Relaxed surfaces of Ta3NO6 (Cm)

Miller indices refer to the conventional cell with roughly a = 20.4 Å, b = 3.8 Å, c = 11.9 Å, beta = 120.3°. A slab's termination, or an adsorbate's site, needn't be the most stable one. Unless it was free, the lattice is the bulk crystal's, which may come from another functional.

A (001) slab (3 N, 18 O and 9 Ta atoms), relaxed in r2SCAN with the first 8 atoms held:
30
Lattice="3.8698 0 0 -1.9349 10.275 0 0 0 23.6002" pbc="T T F"
O 0 1.923 11.641
Ta 0 3.738 11.755
N 1.935 4.32 11.789
O 0 6.081 11.818
Ta 1.935 6.355 11.833
Ta 1.935 10.184 11.806
O 0 10.262 11.798
O 1.935 8.294 11.955
N 1.935 4.449 7.498
O 1.935 8.312 7.457
O 1.935 0.014 7.577
O 0 1.99 7.611
O 0 6.147 7.727
Ta 0 3.834 7.935
Ta 1.935 6.493 8.032
Ta 1.935 10.252 7.971
O 0 3.91 9.736
O 1.935 6.564 9.835
O 1.935 10.143 9.761
O 0 0.114 13.837
O 0 3.735 13.777
O 1.935 6.392 13.849
Ta 0 0.03 15.63
Ta 0 3.796 15.574
Ta 1.935 6.456 15.655
O 1.935 4.15 15.898
O 1.935 8.297 15.998
O 0 10.27 16.023
O 0 1.97 16.133
N 0 5.852 16.08

A (010) slab (18 N, 108 O and 54 Ta atoms), relaxed in r2SCAN with the first 60 atoms held:
180
Lattice="11.9856 0 0 1.8267 17.8635 0 0 0 24.5745" pbc="T T F"
Ta 11.945 0.081 11.32
O 4.765 0.419 11.32
O 1.864 0.875 11.32
Ta 6.801 1.466 11.32
O 11.14 1.798 11.32
Ta 3.36 1.91 11.32
O 8.441 2.247 11.32
N 5.38 3.029 11.32
Ta 10.075 3.423 11.32
O 2.535 3.688 11.32
O 11.821 4.406 11.32
Ta 1.463 5.209 11.32
N 9.031 5.17 11.32
O 3.206 6.701 11.32
O 12.398 7.232 11.32
O 6.897 8.941 11.32
O 1.435 10.609 11.32
O 10.616 11.141 11.32
O 4.847 12.586 11.32
Ta 12.36 12.635 11.32
O 2.008 13.412 11.32
O 11.308 14.17 11.32
Ta 3.635 14.592 11.32
N 8.438 14.807 11.32
O 5.385 15.609 11.32
Ta 10.461 15.939 11.32
O 2.639 16.113 11.32
Ta 7.02 16.38 11.32
O 11.934 17.003 11.32
O 9.055 17.428 11.32
O 11.976 0.01 13.255
O 6.514 1.677 13.255
O 3.71 2.21 13.255
Ta 5.453 3.703 13.255
O 9.927 3.654 13.255
O 7.087 4.48 13.255
O 4.402 5.238 13.255
Ta 8.714 5.66 13.255
N 1.532 5.875 13.255
O 10.465 6.677 13.255
Ta 3.555 7.007 13.255
O 7.718 7.181 13.255
Ta 12.1 7.448 13.255
O 5.027 8.072 13.255
O 2.149 8.496 13.255
Ta 6.865 9.013 13.255
O 11.671 9.351 13.255
O 8.771 9.807 13.255
Ta 1.722 10.398 13.255
O 6.06 10.73 13.255
Ta 10.267 10.842 13.255
O 3.362 11.179 13.255
N 12.286 11.961 13.255
Ta 4.996 12.355 13.255
O 9.441 12.62 13.255
O 6.742 13.338 13.255
N 3.952 14.102 13.255
Ta 8.369 14.141 13.255
O 10.112 15.633 13.255
O 7.318 16.164 13.255
O 11.15 1.559 6.9
O 4.84 0.418 7.051
O 8.376 2.265 7.089
O 5.484 15.497 7.084
O 2.744 16.181 7.062
O 9.031 17.376 7.058
O 2.606 3.667 7.151
O 11.891 4.235 7.233
O 1.982 13.513 7.199
O 11.245 14.146 7.151
O 1.918 0.902 7.319
O 11.961 16.875 7.344
O 6.888 8.981 7.391
O 4.701 12.804 7.443
Ta 0.027 0.008 7.495
Ta 6.753 1.47 7.472
Ta 3.413 2.019 7.505
N 5.385 2.88 7.459
Ta 10.118 3.397 7.514
N 9.179 4.995 7.492
O 3.096 6.466 7.501
O 12.397 6.978 7.457
O 1.413 10.823 7.463
O 10.728 11.354 7.497
Ta 3.667 14.481 7.548
N 8.454 14.918 7.468
Ta 10.444 15.811 7.512
Ta 7.087 16.323 7.468
Ta 1.445 5.333 7.565
Ta 12.374 12.486 7.559
Ta 6.887 8.96 9.12
O 11.976 0.056 9.291
O 6.664 1.515 9.332
Ta 5.499 3.689 9.339
Ta 8.746 5.64 9.299
Ta 3.573 6.966 9.276
O 7.711 7.122 9.259
Ta 12.085 7.47 9.293
O 5.014 8.043 9.256
O 2.134 8.454 9.306
O 11.695 9.389 9.314
O 8.787 9.821 9.265
Ta 1.733 10.366 9.293
O 6.043 10.782 9.277
Ta 10.249 10.869 9.278
Ta 5.014 12.292 9.276
Ta 8.33 14.142 9.344
O 7.172 16.307 9.33
O 3.638 2.178 9.354
O 10.074 3.338 9.351
O 7.16 4.377 9.356
O 4.456 5.193 9.413
N 1.466 5.736 9.406
O 10.45 6.713 9.417
O 3.353 11.192 9.401
N 12.351 12.1 9.402
O 9.385 12.648 9.419
O 6.665 13.444 9.363
N 3.841 14.267 9.359
O 10.193 15.654 9.358
O 8.432 2.26 15.174
N 5.445 3.168 15.172
O 2.479 3.716 15.156
O 11.745 4.512 15.212
Ta 1.424 5.211 15.23
N 8.921 5.336 15.216
O 3.287 6.723 15.217
O 12.252 7.375 15.245
O 1.585 10.447 15.243
O 10.544 11.109 15.221
O 4.995 12.27 15.223
Ta 12.405 12.621 15.235
O 2.08 13.309 15.219
O 11.362 14.125 15.161
N 8.372 14.668 15.169
O 5.37 15.645 15.158
O 4.789 0.457 15.26
O 1.881 0.89 15.31
Ta 6.813 1.434 15.281
Ta 3.343 1.937 15.297
O 11.122 1.85 15.298
Ta 10.093 3.36 15.298
O 6.896 8.988 15.283
Ta 3.666 14.572 15.276
Ta 10.48 15.897 15.298
O 2.632 16.054 15.316
Ta 7.006 16.401 15.282
O 11.92 16.974 15.319
O 9.04 17.386 15.269
Ta 11.966 0.028 15.454
Ta 5.468 3.555 17.016
Ta 8.746 5.549 17.027
Ta 8.351 14.265 17.01
O 6.492 1.892 17.112
O 3.822 2.423 17.077
O 9.78 3.872 17.131
N 1.548 5.986 17.106
Ta 3.538 6.879 17.063
Ta 12.166 7.392 17.106
Ta 6.933 8.939 17.08
Ta 1.674 10.402 17.102
Ta 10.319 10.951 17.069
N 12.291 11.812 17.115
Ta 5.038 12.329 17.061
N 4.1 13.927 17.083
O 10.002 15.398 17.073
O 7.317 15.91 17.118
O 11.968 0.05 17.184
O 5.055 7.943 17.231
O 8.824 9.834 17.256
O 6.812 13.167 17.341
O 7.062 4.582 17.375
O 4.339 5.215 17.423
O 9.512 12.599 17.424
O 10.563 6.565 17.49
O 7.823 7.25 17.513
O 2.125 8.444 17.517
O 11.746 9.35 17.523
O 3.297 11.197 17.485
O 6.071 10.49 17.674

A (110) slab (9 N, 54 O and 27 Ta atoms), relaxed in r2SCAN with the first 30 atoms held:
90
Lattice="10.4556 0 0 -4.6329 10.4762 0 0 0 25.8843" pbc="T T F"
O 3.046 4.59 11.232
O 4.856 6.78 11.344
N 3.171 0.669 11.669
Ta 5.284 4.548 11.66
O 5.18 2.745 11.83
Ta 5.171 0.752 12.038
O 7.104 4.763 11.982
N -1.406 6.937 12.122
O 0.749 9.241 12.287
O 7.076 0.911 12.382
Ta -1.431 4.64 12.359
Ta 0.62 7.437 12.453
O 9.181 2.841 12.578
Ta 8.934 0.799 12.746
O 0.524 5.16 12.674
O 2.451 6.907 12.856
O 4.213 9.222 12.945
O 0.458 0.675 13.134
Ta 2.358 4.631 13.077
O 2.222 2.836 13.241
Ta 4.407 7.429 13.171
N 4.391 5.124 13.41
Ta 2.241 0.823 13.456
O 6.329 7.33 13.545
O -2.174 9.317 13.706
O 4.544 0.93 13.881
Ta -2.305 7.52 13.87
O -1.876 5.287 14.186
O -0.058 7.485 14.299
O 8.653 0.991 14.652
O 3.895 4.049 7.501
O 5.592 6.212 7.655
O 6.033 2.316 7.883
O 7.82 4.42 7.875
O 7.955 0.354 8.031
Ta 5.779 4.222 7.96
O 1.363 8.784 8.106
N 3.989 0.396 8.152
Ta 5.872 0.407 8.37
N -0.678 6.496 8.378
O 1.213 4.816 8.547
O -0.641 2.505 8.576
Ta -0.911 4.394 8.588
Ta 1.189 7.042 8.7
O 1.053 0.284 8.867
Ta 9.566 0.514 8.961
O 3.118 6.476 8.997
O 4.967 8.848 9.02
Ta 2.993 4.251 9.194
Ta 5.09 7.047 9.287
O 2.64 2.494 9.507
Ta 2.779 0.481 9.596
N 5.122 4.607 9.666
O 7.017 6.899 9.796
O -1.619 8.972 9.921
Ta -1.651 7.179 10.076
O 5.845 0.48 10.164
O -1.24 4.792 10.361
O 0.72 7.232 10.473
O 9.246 0.665 10.712
O 2.204 4.891 15.019
O 4.198 7.221 15.126
N 2.407 1.022 15.409
Ta 4.604 4.898 15.483
O 4.437 3.109 15.588
O 6.4 5.142 15.738
N -2.176 7.467 15.862
Ta 4.614 1.129 15.965
O 0.126 9.604 16.049
O 6.402 1.323 16.293
Ta -2.135 5.042 16.284
Ta -0.043 7.821 16.386
O -0.158 5.611 16.54
O 8.447 3.272 16.552
Ta 8.36 1.162 16.818
Ta 1.776 5.025 16.823
O 3.581 9.519 16.771
O -0.121 1.227 16.928
Ta 3.856 7.721 16.906
O 1.76 7.284 16.976
Ta 1.747 1.172 17.121
N 3.636 5.556 17.132
O 1.668 3.289 17.395
O 3.708 1.304 17.612
O 5.601 7.697 17.612
Ta -2.842 7.862 17.579
O -2.953 9.769 17.727
O 7.804 5.887 17.902
O -0.93 7.968 18.049
O 8.069 1.189 18.526

A (30-1) slab (9 N, 54 O and 27 Ta atoms), relaxed in r2SCAN with the first 34 atoms held:
90
Lattice="3.8698 0 0 0 31.3788 0 0 0 25.5057" pbc="T T F"
O 1.935 12.251 10.862
O 0 5.979 11.021
O 1.935 8.396 11.232
O 0 2.146 11.312
O 1.935 26.886 11.74
O 0 29.04 11.778
O 1.935 22.955 12.057
Ta 0 26.77 12.077
N 1.935 18.738 12.275
Ta 0 22.964 12.332
O 0 24.977 12.368
O 1.935 14.614 12.459
Ta 1.935 16.431 12.496
O 0 16.891 12.549
O 0 20.969 12.517
Ta 1.935 12.567 12.732
O 0 12.582 12.808
Ta 0 19.174 12.783
Ta 0 5.988 12.881
Ta 0 2.193 13.129
O 0 8.272 13.117
O 0 4.203 13.173
Ta 1.935 8.73 13.165
O 1.935 10.549 13.163
O 0 0.175 13.289
N 1.935 6.432 13.394
Ta 0 29.771 13.586
N 1.935 2.212 13.712
O 0 27.502 13.883
O 1.935 29.649 13.934
O 0 23.014 14.273
O 1.935 16.741 14.433
O 0 19.159 14.644
O 1.935 12.909 14.723
O 0 1.435 7.295
O 1.935 26.908 7.587
O 1.935 22.629 7.866
O 0 16.049 8.279
O 1.935 18.036 8.454
O 0 12.137 8.632
O 1.935 14.113 8.644
Ta 1.935 16.093 8.692
O 0 4.031 8.792
O 1.935 6.215 8.921
N 0 7.926 8.86
O 1.935 10.208 8.862
Ta 0 1.862 8.958
Ta 1.935 12.244 9.029
Ta 0 5.799 9.164
O 1.935 1.969 9.317
Ta 1.935 8.433 9.348
Ta 1.935 26.651 9.288
O 1.935 29.043 9.529
Ta 1.935 22.868 9.564
O 1.935 24.835 9.612
O 0 31.136 9.634
O 1.935 20.741 9.844
Ta 0 29.355 9.866
N 0 27.16 9.985
Ta 1.935 19.004 10.101
N 0 22.811 10.362
O 1.935 16.456 10.505
O 0 18.821 10.58
O 0 6.172 15.137
O 1.935 8.498 15.159
O 0 2.321 15.613
Ta 1.935 2.326 15.602
Ta 1.935 6.091 15.592
Ta 0 27.236 15.742
N 0 29.428 15.755
O 1.935 4.25 16.009
O 0 25.412 16.034
Ta 0 23.251 16.053
O 1.935 27.542 16.123
O 1.935 0.486 16.263
Ta 1.935 16.767 16.3
O 1.935 23.421 16.445
Ta 1.935 29.964 16.395
Ta 0 19.422 16.454
Ta 1.935 12.899 16.57
O 1.935 15.047 16.711
O 0 21.385 16.657
O 1.935 10.87 16.763
N 0 17.41 16.797
O 1.935 19.239 16.784
Ta 1.935 9.06 16.955
N 0 12.971 17.116
O 1.935 6.943 17.196
O 0 8.958 17.431
O 1.935 29.652 18.086
